Relaxed structures from a DFT study of interstitial H near the interface of amorphous Al2O3 on β-Ga2O3(-201)

They can include metastable forms and reference structures, such as a clean host or a free molecule. Learned potentials proposed many of the starting structures, and made any amorphous part.

A periodic cell (Al48Ga60HO162, charge +1), relaxed in r2SCAN:
271
Lattice="10.5862 0 0 0.3246 10.5813 0 0 0 25.3893" pbc="T T T"
Al 0.477 9.948 0.042
Ga 3.685 6.697 0.227
Ga 5.998 8.694 0.153
Ga 7.859 0.15 0.439
Ga 9.9 2.256 0.357
Ga 1.689 4.255 0.447
O 3.422 4.845 0.738
O 5.46 6.956 0.783
O 7.631 9.082 1.04
O 1.001 2.682 1.078
O 0.409 5.53 1.081
O 4.776 9.96 1.104
O 9.615 0.48 1.187
O 3.897 1.919 1.239
O 6.202 4.033 1.168
O 8.397 6.14 1.169
O 6.677 1.44 1.274
O 2.614 7.709 1.291
O 10.501 8.503 1.315
O 1.866 10.44 1.319
O 8.778 3.392 1.364
Ga 6.461 5.894 2.032
Ga 4.352 3.771 2.094
Ga 2.09 1.61 2.235
Ga 8.706 8.031 2.205
Ga 3.221 9.287 2.188
Ga 1.045 7.2 2.261
Ga 5.079 0.801 2.439
Ga 7.275 2.902 2.514
Ga 9.379 4.955 2.481
Ga 10.858 10.12 2.645
O 2.766 3.235 3.139
O 4.933 5.324 3.116
O 7.127 7.367 3.156
O 3.33 0.395 3.304
O 5.511 2.532 3.344
O 9.901 6.723 3.266
O 7.673 4.639 3.364
O 2.086 6.032 3.415
O 4.301 8.192 3.416
O 1.504 8.841 3.417
O 0.645 1.089 3.489
O 10.527 3.925 3.546
O 9.271 9.456 3.46
O 6.472 10.255 3.507
O 8.348 1.765 3.596
Ga 3.789 6.505 3.971
Ga 5.997 8.539 4.03
Ga 1.66 4.367 4.073
Ga 7.806 0.105 4.17
Ga 10.025 2.268 4.166
Ga 9.76 6.888 5.145
Ga 3.201 0.526 5.169
Ga 5.385 2.651 5.212
Ga 7.568 4.773 5.223
Ga 1.389 8.96 5.264
O 4.907 0.957 5.716
O 7.088 3.08 5.747
O 9.279 5.205 5.722
O 0.862 7.277 5.735
O 3.08 9.433 5.75
O 4.226 3.849 5.936
O 1.497 4.49 5.932
O 6.412 5.969 5.941
O 3.672 6.61 5.869
O 8.611 8.063 5.948
O 5.87 8.714 5.905
O 7.694 0.264 6.004
O 2.066 1.724 5.963
O 9.879 2.395 6.005
O 10.797 10.175 5.981
Ga 4.858 5.386 6.949
Ga 0.511 1.139 6.996
Ga 8.113 2.03 7.025
Ga 2.685 3.258 6.979
Ga 10.295 4.147 6.996
Ga 1.905 6.237 6.963
Ga 7.059 7.493 6.967
Ga 4.106 8.356 6.951
Ga 9.239 9.593 6.996
Ga 6.262 10.486 6.984
O 9.324 0.779 8.009
O 6.552 1.449 8.009
O 0.925 2.904 7.998
O 8.736 3.577 8.016
O 3.111 5.025 7.986
O 0.355 5.664 8.005
O 5.284 7.126 7.978
O 2.532 7.784 7.957
O 7.466 9.231 7.995
O 4.722 9.895 7.984
O 1.55 0.065 8.217
O 3.731 2.192 8.204
O 5.899 4.321 8.207
O 8.092 6.424 8.212
O 10.278 8.523 8.219
Ga 3.246 0.51 8.767
Ga 5.408 2.65 8.794
Ga 7.58 4.764 8.81
Ga 9.783 6.85 8.799
Ga 1.389 8.963 8.778
Ga 5.174 7.253 9.846
Ga 9.2 0.908 9.867
Ga 0.792 3.044 9.859
Ga 2.982 5.152 9.857
Ga 7.351 9.361 9.859
O 0.311 1.357 10.412
O 2.494 3.468 10.405
O 4.674 5.585 10.433
O 6.865 7.682 10.426
O 9.042 9.805 10.419
O 3.124 0.641 10.626
O 8.04 2.112 10.631
O 10.214 4.24 10.627
O 4.005 8.442 10.608
O 1.256 9.092 10.635
O 6.189 10.572 10.608
O 5.296 2.773 10.655
O 7.471 4.893 10.675
O 1.825 6.34 10.654
O 9.665 6.987 10.664
Ga 1.354 0.279 11.63
Ga 6.484 1.526 11.641
Ga 4.642 9.983 11.618
Ga 3.533 2.409 11.662
Ga 8.669 3.655 11.655
Ga 5.698 4.528 11.706
Ga 0.258 5.763 11.681
Ga 7.89 6.627 11.714
Ga 2.456 7.872 11.652
Ga 10.085 8.734 11.667
O 1.988 1.806 12.646
O 10.707 10.284 12.636
O 4.735 1.169 12.712
O 6.929 3.291 12.732
O 4.129 3.954 12.668
O 6.322 6.064 12.71
O 8.528 8.17 12.671
O 2.878 9.611 12.663
O 7.516 0.45 12.844
O 9.71 2.585 12.843
O 9.112 5.404 12.78
O 0.683 7.529 12.777
O 5.675 8.915 12.834
O 1.294 4.679 12.851
O 3.458 6.848 12.941
Ga 9.217 0.902 13.349
Ga 0.822 3.001 13.392
Ga 2.964 5.153 13.444
Ga 7.363 9.351 13.405
Ga 5.155 7.272 13.458
Al 2.789 9.73 14.43
Al 4.667 1.204 14.511
Al 6.878 3.37 14.522
Al 9.131 5.476 14.602
Al 0.557 7.633 14.587
O 6.293 1.754 15.014
O 4.446 10.149 14.954
O 8.525 3.854 15.106
O 10.767 5.966 15.115
O 2.163 8.229 15.147
O 1.291 0.236 15.153
O 9.078 0.989 15.193
O 0.736 2.913 15.225
O 5.66 4.523 15.194
O 3.52 2.3 15.346
O 2.874 5.048 15.255
O 8.008 6.665 15.321
O 5.327 7.37 15.31
O 7.255 9.486 15.252
O 9.985 8.748 15.388
Al 6.422 6.06 15.903
Al 1.856 1.71 16.006
Al 7.306 0.647 16.103
Al 4.056 3.892 16.064
Al 9.643 2.711 16.216
Al 5.558 9.045 16.162
Al 10.491 10.343 16.171
Al 1.346 5.149 16.431
Al 8.457 8.296 16.416
Al 2.343 8.298 16.943
O 5.652 0.121 17.086
O 0.105 1.361 17.129
O 7.967 2.193 17.142
O 10.459 4.167 17.184
O 8.73 10.18 17.223
O 1.508 6.776 17.341
O 6.746 8.077 17.339
O 3.948 9.037 17.27
O 2.629 4.162 17.417
O 6.908 5.243 17.391
O 2.603 1.029 17.549
O 1.034 9.431 17.461
O 5.084 3.5 17.634
O 9.303 7.194 17.7
Al 4.088 0.134 17.914
Al 6.954 3.409 18.072
Al 1.076 0.408 18.279
Al 8.19 5.955 18.345
Al 3.808 4.115 18.679
Al 0.32 7.442 18.663
Al 7.785 0.607 18.784
Al 10.198 4.116 18.913
O 8.442 4.272 18.993
Al 6.633 8.302 19.102
O 6.588 1.985 19.232
O 10.712 5.754 19.542
O 4.263 5.593 19.558
O 2.091 7.895 19.634
O 4.347 0.435 19.68
O 7.47 6.815 19.723
O 4.926 8.324 19.738
O 7.532 9.678 19.692
O 9.132 0.717 19.879
O 0.449 2.891 19.867
O 10.289 8.593 19.918
O 1.164 0.176 19.956
O 3.488 2.955 19.981
Al 3.595 7.166 20.083
Al 5.152 2.042 20.298
Al 1.937 3.061 20.793
Al 9.048 9.645 20.846
Al 4.405 9.698 20.803
Al 10.521 1.285 20.893
Al 1.217 9.106 20.851
O 5.651 3.757 21.116
Al 5.19 5.429 21.16
Al 0.365 5.838 21.277
Al 8.057 6.54 21.382
O 1.748 4.682 21.626
O 9.284 5.258 21.833
O 4.096 6.737 21.779
O 2.916 9.398 21.773
O 1.599 1.834 21.949
O 8.658 8.077 21.932
O 10.599 10.258 21.913
O 5.405 1.474 21.997
O 0.911 7.335 22.002
O 6.468 6.273 22.064
O 5.538 9.3 22.094
O 9.517 2.225 22.241
O 8.145 10.575 22.319
Al 6.165 0.05 22.755
Al 5.697 3.099 22.807
Al 8.941 3.757 22.907
Al 5.5 7.636 22.856
Al 9.27 0.657 23.221
Al 2.591 4.816 23.18
O 4.36 4.456 23.275
O 7.244 3.71 23.511
Al 3.104 9.415 23.565
Al 1.745 1.726 23.677
Al 0.952 7.402 23.737
Al 8.626 8.31 23.687
O 6.92 7.963 24.005
O 3.076 0.541 24.1
O 2.036 3.429 24.13
H 4.438 4.261 24.237
O 2.147 6.16 24.224
O 9.851 7.057 24.244
O 4.248 8.126 24.168
O 1.526 8.971 24.265
O 0.253 1.032 24.361
O 5.337 2.412 24.45
O 9.795 4.172 24.41
O 9.423 9.739 24.409
O 6.205 10.486 24.506
O 8.286 1.664 24.679
Al 4.511 0.956 25.17
Al 6.901 2.876 25.21
Al 9.594 5.673 25.307

A periodic cell (Al48Ga60HO162, charge -1), relaxed in r2SCAN:
271
Lattice="10.5862 0 0 0.3246 10.5813 0 0 0 25.3893" pbc="T T T"
Ga 3.596 6.655 0.036
Al 0.466 9.961 0.03
Ga 5.984 8.7 0.175
Ga 9.871 2.3 0.342
Ga 1.695 4.253 0.417
Ga 7.859 0.165 0.455
O 3.335 4.904 0.87
O 0.449 5.561 1.045
O 0.999 2.684 1.058
O 6.156 3.959 1.069
O 7.639 9.114 1.079
O 4.776 9.988 1.137
O 9.617 0.501 1.183
O 3.879 1.925 1.227
O 8.474 6.23 1.185
O 6.654 1.431 1.265
O 2.697 7.678 1.288
O 10.538 8.523 1.315
O 1.871 10.451 1.311
O 8.83 3.437 1.41
Ga 6.123 6.491 1.877
Ga 4.391 3.836 2.04
Ga 2.107 1.648 2.225
Ga 1.079 7.181 2.204
Ga 8.739 8.032 2.193
Ga 3.233 9.3 2.163
Ga 5.087 0.852 2.418
Ga 7.254 3.007 2.447
Ga 9.314 5.012 2.503
Ga 10.884 10.145 2.631
O 4.957 5.434 3.07
O 2.798 3.25 3.163
O 7.158 7.455 3.242
O 3.335 0.422 3.309
O 5.509 2.587 3.332
O 9.928 6.758 3.281
O 7.715 4.605 3.425
O 4.336 8.226 3.427
O 1.542 8.862 3.402
O 0.645 1.127 3.484
O 2.075 6.082 3.465
O 9.304 9.487 3.466
O 6.466 10.334 3.546
O 8.323 1.815 3.577
O 10.534 3.987 3.554
Ga 3.785 6.543 3.974
Ga 7.832 0.151 4.14
Ga 10.004 2.324 4.112
Ga 1.674 4.386 4.051
Ga 6.013 8.627 4.075
Ga 9.778 6.911 5.139
Ga 3.217 0.551 5.155
Ga 5.401 2.676 5.186
Ga 7.584 4.786 5.225
Ga 1.412 8.979 5.239
O 4.91 0.996 5.744
O 7.078 3.107 5.798
O 9.285 5.248 5.767
O 0.869 7.317 5.767
O 3.094 9.46 5.765
O 4.249 3.873 5.944
O 1.517 4.514 5.934
O 3.687 6.639 5.883
O 5.878 8.75 5.944
O 7.711 0.283 5.997
O 2.088 1.74 5.973
O 9.89 2.417 5.983
O 6.435 5.984 5.976
O 8.629 8.079 5.968
O 10.823 10.185 5.986
Ga 0.523 1.161 6.969
Ga 8.13 2.045 7.01
Ga 2.704 3.28 6.967
Ga 10.316 4.164 6.981
Ga 4.878 5.405 6.952
Ga 1.923 6.256 6.958
Ga 7.079 7.509 6.977
Ga 4.117 8.381 6.966
Ga 9.256 9.613 6.981
Ga 6.277 10.511 6.987
O 9.341 0.797 8.003
O 6.577 1.456 8.031
O 0.939 2.921 7.993
O 8.762 3.584 8.026
O 3.129 5.044 7.992
O 0.382 5.676 8.02
O 5.296 7.146 7.993
O 2.55 7.8 7.977
O 7.482 9.251 8.003
O 4.736 9.918 8.005
O 1.556 0.092 8.221
O 3.741 2.22 8.217
O 5.91 4.343 8.232
O 8.105 6.444 8.238
O 10.286 8.548 8.23
Ga 3.252 0.535 8.763
Ga 5.428 2.662 8.791
Ga 7.603 4.773 8.805
Ga 9.806 6.866 8.792
Ga 1.399 8.987 8.771
Ga 0.801 3.055 9.849
Ga 9.21 0.922 9.857
Ga 2.994 5.162 9.857
Ga 5.187 7.262 9.854
Ga 7.364 9.376 9.859
O 0.32 1.37 10.412
O 2.502 3.48 10.409
O 4.683 5.597 10.446
O 6.877 7.697 10.433
O 9.054 9.822 10.423
O 3.132 0.649 10.628
O 8.051 2.119 10.635
O 10.228 4.247 10.631
O 4.019 8.449 10.623
O 1.27 9.101 10.634
O 6.199 10.58 10.616
O 5.307 2.779 10.659
O 7.486 4.898 10.675
O 1.841 6.347 10.665
O 9.685 7 10.661
Ga 1.365 0.287 11.627
Ga 6.495 1.533 11.648
Ga 4.654 9.992 11.627
Ga 3.542 2.416 11.662
Ga 8.68 3.661 11.658
Ga 5.712 4.531 11.709
Ga 0.272 5.771 11.683
Ga 7.904 6.636 11.707
Ga 2.467 7.881 11.661
Ga 10.098 8.742 11.664
O 1.997 1.814 12.642
O 10.72 10.289 12.632
O 4.739 1.168 12.713
O 6.939 3.294 12.738
O 4.139 3.96 12.668
O 6.338 6.069 12.704
O 8.543 8.177 12.668
O 2.882 9.613 12.669
O 7.53 0.448 12.838
O 9.725 2.582 12.835
O 9.129 5.419 12.767
O 0.696 7.538 12.785
O 5.694 8.914 12.833
O 1.308 4.683 12.853
O 3.472 6.852 12.949
Ga 9.229 0.902 13.351
Ga 0.833 3.005 13.396
Ga 7.379 9.352 13.418
Ga 2.978 5.156 13.454
Ga 5.173 7.271 13.463
Al 2.79 9.721 14.44
Al 4.669 1.19 14.518
Al 6.894 3.367 14.539
Al 9.14 5.49 14.589
Al 0.565 7.632 14.601
O 4.449 10.131 14.935
O 6.296 1.743 14.989
O 1.298 0.242 15.145
O 8.556 3.868 15.055
O 0.191 5.961 15.107
O 9.096 0.967 15.186
O 0.747 2.917 15.225
O 5.673 4.521 15.201
O 2.165 8.224 15.162
O 3.526 2.292 15.344
O 2.89 5.044 15.262
O 8.013 6.669 15.308
O 5.338 7.358 15.308
O 7.27 9.476 15.258
O 9.989 8.745 15.399
Al 6.439 6.058 15.929
Al 1.861 1.709 16.021
Al 7.301 0.669 16.123
Al 4.07 3.879 16.081
Al 9.638 2.725 16.208
Al 5.564 9.033 16.163
Al 10.512 10.344 16.17
Al 1.356 5.128 16.438
Al 8.458 8.276 16.43
O 5.628 0.105 17.042
O 7.967 2.265 17.02
Al 2.339 8.281 16.974
O 0.114 1.364 17.127
O 10.469 4.162 17.185
O 8.714 10.188 17.242
O 1.5 6.752 17.339
O 6.739 8.055 17.34
O 3.952 9.008 17.258
O 2.637 4.114 17.404
O 6.942 5.221 17.391
O 1.046 9.444 17.45
O 2.612 1.005 17.548
O 5.096 3.479 17.636
O 9.311 7.165 17.688
Al 4.087 0.09 17.92
Al 6.971 3.36 18.09
Al 1.08 0.412 18.296
Al 8.235 5.894 18.363
Al 3.799 4.033 18.7
Al 0.317 7.387 18.693
Al 7.783 0.453 18.838
Al 10.215 4.057 18.922
O 8.461 4.193 18.978
O 6.607 1.82 19.105
Al 6.604 8.196 19.126
O 10.659 5.717 19.546
O 4.158 5.482 19.632
O 2.085 7.846 19.623
O 4.37 0.322 19.668
O 7.504 6.76 19.709
O 4.904 8.213 19.747
O 7.521 9.566 19.721
O 9.121 0.649 19.909
O 0.477 2.834 19.853
O 10.279 8.557 19.915
O 1.148 0.134 19.962
O 3.475 2.837 19.951
Al 5.21 1.956 20.241
Al 3.564 7.073 20.157
Al 1.957 3.047 20.835
Al 4.439 9.595 20.833
Al 10.52 1.246 20.915
O 5.867 3.602 20.883
Al 1.215 9.061 20.852
Al 9.041 9.557 20.894
Al 5.021 5.158 21.282
Al 0.291 5.799 21.3
Al 7.95 6.465 21.4
O 1.637 4.657 21.633
O 9.212 5.213 21.836
O 2.904 9.373 21.768
O 5.399 1.337 21.93
O 3.963 6.662 21.851
O 8.611 7.996 21.946
O 10.582 10.209 21.931
O 1.545 1.807 21.962
O 6.36 6.156 22.006
O 0.862 7.325 21.968
O 5.525 9.143 22.139
O 9.464 2.187 22.234
O 8.123 10.488 22.344
O 4.171 4.107 22.511
Al 5.592 2.997 22.694
Al 6.45 10.507 22.754
Al 8.856 3.716 22.9
Al 5.39 7.379 23.026
Al 2.706 4.826 23.094
Al 9.239 0.63 23.225
O 7.14 3.654 23.456
Al 3.072 9.453 23.561
Al 1.724 1.774 23.69
Al 0.934 7.397 23.7
Al 8.596 8.279 23.7
O 3.02 0.563 24.105
O 2.058 3.475 24.117
O 6.912 7.88 24.074
O 2.127 6.154 24.164
O 9.85 7.043 24.227
O 1.493 8.968 24.248
O 4.922 5.976 24.264
O 4.216 8.285 24.279
O 0.224 1.049 24.355
O 5.242 2.348 24.356
O 9.717 4.151 24.41
O 9.403 9.723 24.423
O 6.179 10.449 24.515
H 5.541 5.333 24.627
O 8.248 1.669 24.681
Al 6.768 2.818 25.127
Al 4.465 0.939 25.151
Al 9.605 5.672 25.314

A periodic cell (Al48Ga60HO162, charge +1), relaxed in r2SCAN:
271
Lattice="10.5862 0 0 0.3246 10.5813 0 0 0 25.3893" pbc="T T T"
Al 0.454 9.946 0.042
Ga 5.966 8.694 0.153
Ga 3.665 6.652 0.251
Ga 7.814 0.165 0.405
Ga 9.868 2.258 0.363
Ga 1.686 4.227 0.49
O 3.377 4.853 0.827
O 5.444 6.942 0.765
O 7.612 9.083 1.016
O 0.969 2.666 1.099
O 0.412 5.53 1.075
O 4.765 9.967 1.1
O 9.575 0.481 1.172
O 3.888 1.924 1.24
O 6.192 4.044 1.173
O 8.392 6.146 1.159
O 6.65 1.455 1.257
O 2.599 7.71 1.282
O 10.484 8.505 1.309
O 1.842 10.44 1.318
O 8.774 3.404 1.38
Ga 6.444 5.894 2.038
Ga 4.336 3.768 2.109
Ga 2.071 1.603 2.246
Ga 8.687 8.037 2.19
Ga 3.205 9.286 2.181
Ga 1.035 7.201 2.264
Ga 5.061 0.804 2.435
Ga 7.263 2.907 2.509
Ga 9.365 4.96 2.489
Ga 10.834 10.121 2.639
O 4.928 5.324 3.131
O 7.11 7.374 3.141
O 2.749 3.221 3.156
O 3.312 0.392 3.301
O 5.5 2.534 3.343
O 9.889 6.726 3.261
O 7.658 4.647 3.365
O 2.073 6.034 3.423
O 4.288 8.19 3.408
O 1.485 8.84 3.411
O 0.621 1.082 3.491
O 9.25 9.456 3.45
O 6.458 10.258 3.498
O 8.331 1.767 3.591
O 10.516 3.929 3.551
Ga 3.777 6.506 3.975
Ga 5.982 8.543 4.026
Ga 1.649 4.367 4.079
Ga 7.79 0.108 4.165
Ga 10.009 2.271 4.164
Ga 9.752 6.888 5.143
Ga 3.191 0.526 5.169
Ga 5.376 2.653 5.213
Ga 7.558 4.774 5.225
Ga 1.379 8.96 5.26
O 4.899 0.957 5.71
O 7.08 3.081 5.745
O 9.27 5.206 5.72
O 0.853 7.278 5.735
O 3.071 9.431 5.744
O 4.217 3.851 5.936
O 1.489 4.492 5.936
O 6.403 5.972 5.941
O 3.663 6.612 5.87
O 8.602 8.064 5.943
O 5.861 8.715 5.9
O 7.685 0.265 6
O 2.057 1.724 5.961
O 9.87 2.396 6.003
O 10.788 10.175 5.978
Ga 4.85 5.388 6.95
Ga 0.502 1.139 6.993
Ga 8.105 2.031 7.023
Ga 2.677 3.258 6.98
Ga 10.287 4.147 6.996
Ga 1.897 6.238 6.965
Ga 7.051 7.494 6.964
Ga 4.097 8.357 6.95
Ga 9.231 9.593 6.992
Ga 6.254 10.487 6.981
O 9.316 0.779 8.007
O 6.544 1.449 8.005
O 0.918 2.904 7.997
O 8.728 3.578 8.014
O 3.105 5.026 7.987
O 0.347 5.664 8.005
O 5.278 7.128 7.976
O 2.525 7.785 7.956
O 7.459 9.232 7.991
O 4.714 9.896 7.979
O 1.544 0.065 8.213
O 3.725 2.192 8.201
O 5.893 4.322 8.205
O 8.085 6.424 8.209
O 10.271 8.523 8.215
Ga 3.239 0.51 8.765
Ga 5.402 2.65 8.793
Ga 7.574 4.765 8.808
Ga 9.776 6.851 8.797
Ga 1.381 8.964 8.776
Ga 5.174 7.252 9.846
Ga 9.198 0.907 9.865
Ga 0.791 3.042 9.859
Ga 2.982 5.15 9.859
Ga 7.35 9.36 9.857
O 0.31 1.354 10.409
O 2.494 3.466 10.404
O 4.675 5.583 10.433
O 6.865 7.68 10.424
O 9.041 9.804 10.416
O 3.122 0.639 10.624
O 8.039 2.112 10.627
O 10.215 4.238 10.626
O 4.005 8.441 10.607
O 1.255 9.09 10.633
O 6.187 10.572 10.603
O 5.295 2.773 10.654
O 7.471 4.892 10.673
O 1.826 6.338 10.654
O 9.665 6.987 10.661
Ga 1.354 0.277 11.628
Ga 6.483 1.525 11.639
Ga 4.642 9.982 11.616
Ga 3.533 2.408 11.662
Ga 8.669 3.653 11.654
Ga 5.699 4.527 11.707
Ga 0.26 5.761 11.68
Ga 7.891 6.626 11.712
Ga 2.457 7.87 11.652
Ga 10.085 8.732 11.664
O 1.988 1.804 12.645
O 10.708 10.281 12.634
O 4.736 1.168 12.709
O 6.931 3.291 12.731
O 4.13 3.953 12.669
O 6.326 6.061 12.711
O 8.53 8.168 12.669
O 2.877 9.608 12.661
O 7.518 0.448 12.837
O 9.713 2.582 12.838
O 9.117 5.407 12.776
O 0.685 7.528 12.776
O 5.679 8.912 12.828
O 1.297 4.678 12.852
O 3.461 6.846 12.942
Ga 9.219 0.9 13.345
Ga 0.824 2.999 13.392
Ga 2.967 5.15 13.45
Ga 7.365 9.35 13.403
Ga 5.158 7.27 13.456
Al 2.793 9.728 14.428
Al 4.671 1.203 14.509
Al 6.887 3.368 14.523
Al 9.14 5.477 14.597
Al 0.562 7.631 14.585
O 4.452 10.146 14.94
O 6.299 1.751 15.006
O 8.537 3.858 15.092
O 0.189 5.965 15.117
O 2.165 8.226 15.144
O 1.296 0.233 15.154
O 9.085 0.98 15.187
O 0.741 2.913 15.225
O 5.667 4.515 15.204
O 7.267 9.481 15.249
O 2.883 5.047 15.262
O 8.019 6.661 15.328
O 5.338 7.365 15.307
O 3.527 2.298 15.35
O 9.992 8.74 15.398
Al 6.43 6.054 15.905
Al 1.86 1.708 16.008
Al 7.313 0.652 16.099
Al 4.063 3.887 16.078
Al 9.649 2.719 16.216
Al 5.564 9.044 16.152
Al 10.501 10.344 16.169
Al 1.354 5.146 16.435
Al 8.463 8.285 16.414
Al 2.344 8.299 16.94
O 5.655 0.111 17.067
O 0.114 1.361 17.129
O 7.987 2.223 17.108
O 10.472 4.17 17.19
O 3.949 9.036 17.249
O 8.738 10.187 17.223
O 1.511 6.776 17.349
O 6.761 8.072 17.337
O 2.635 4.152 17.419
O 6.902 5.243 17.4
O 2.61 1.024 17.547
O 1.039 9.43 17.467
O 5.088 3.496 17.661
O 9.294 7.192 17.733
Al 4.097 0.129 17.907
Al 6.97 3.401 18.086
Al 1.085 0.409 18.284
Al 8.168 5.956 18.363
Al 3.796 4.095 18.7
Al 0.331 7.43 18.675
Al 7.826 0.579 18.779
Al 10.215 4.119 18.921
O 8.458 4.282 19.002
Al 6.645 8.317 19.093
O 6.633 1.925 19.183
O 10.729 5.754 19.563
O 4.371 0.458 19.661
O 4.163 5.546 19.652
O 2.135 7.897 19.657
O 4.941 8.388 19.676
O 7.577 9.66 19.689
O 7.417 6.802 19.759
O 9.172 0.705 19.871
O 0.472 2.895 19.876
O 10.314 8.579 19.936
O 1.191 0.171 19.961
O 3.504 2.95 20.016
Al 3.669 7.197 20.068
Al 5.216 2.052 20.267
Al 1.952 3.071 20.828
Al 9.074 9.641 20.846
Al 4.426 9.734 20.795
Al 10.549 1.283 20.894
Al 1.252 9.1 20.855
O 5.831 3.707 20.986
Al 5.003 5.243 21.291
Al 0.4 5.828 21.298
Al 8.107 6.508 21.351
O 1.719 4.666 21.687
O 4.317 6.883 21.734
O 9.302 5.246 21.84
O 2.945 9.422 21.786
O 8.635 8.054 21.931
O 10.614 10.251 21.918
O 5.387 1.475 21.979
O 1.585 1.833 21.97
O 0.936 7.334 22.015
O 5.595 9.329 22.057
O 9.508 2.221 22.233
O 6.569 6.042 22.226
O 8.16 10.58 22.302
Al 6.183 0.087 22.745
Al 5.6 3.112 22.77
O 4.312 4.432 22.778
Al 8.944 3.74 22.906
H 6.803 5.346 22.921
Al 5.481 7.725 22.877
Al 9.277 0.655 23.209
Al 2.66 4.742 23.216
O 7.193 3.83 23.484
Al 3.091 9.443 23.578
Al 1.737 1.726 23.697
Al 0.993 7.381 23.749
Al 8.634 8.299 23.688
O 6.917 7.944 23.993
O 3.068 0.555 24.115
O 2.068 3.405 24.186
O 2.234 6.157 24.206
O 9.872 7.05 24.241
O 4.266 8.198 24.179
O 1.519 8.971 24.27
O 0.233 1.035 24.363
O 5.32 2.427 24.413
O 9.775 4.166 24.413
O 9.403 9.746 24.399
O 6.217 10.499 24.499
O 8.25 1.715 24.655
Al 4.51 0.981 25.163
Al 6.843 2.913 25.201
Al 9.6 5.671 25.313
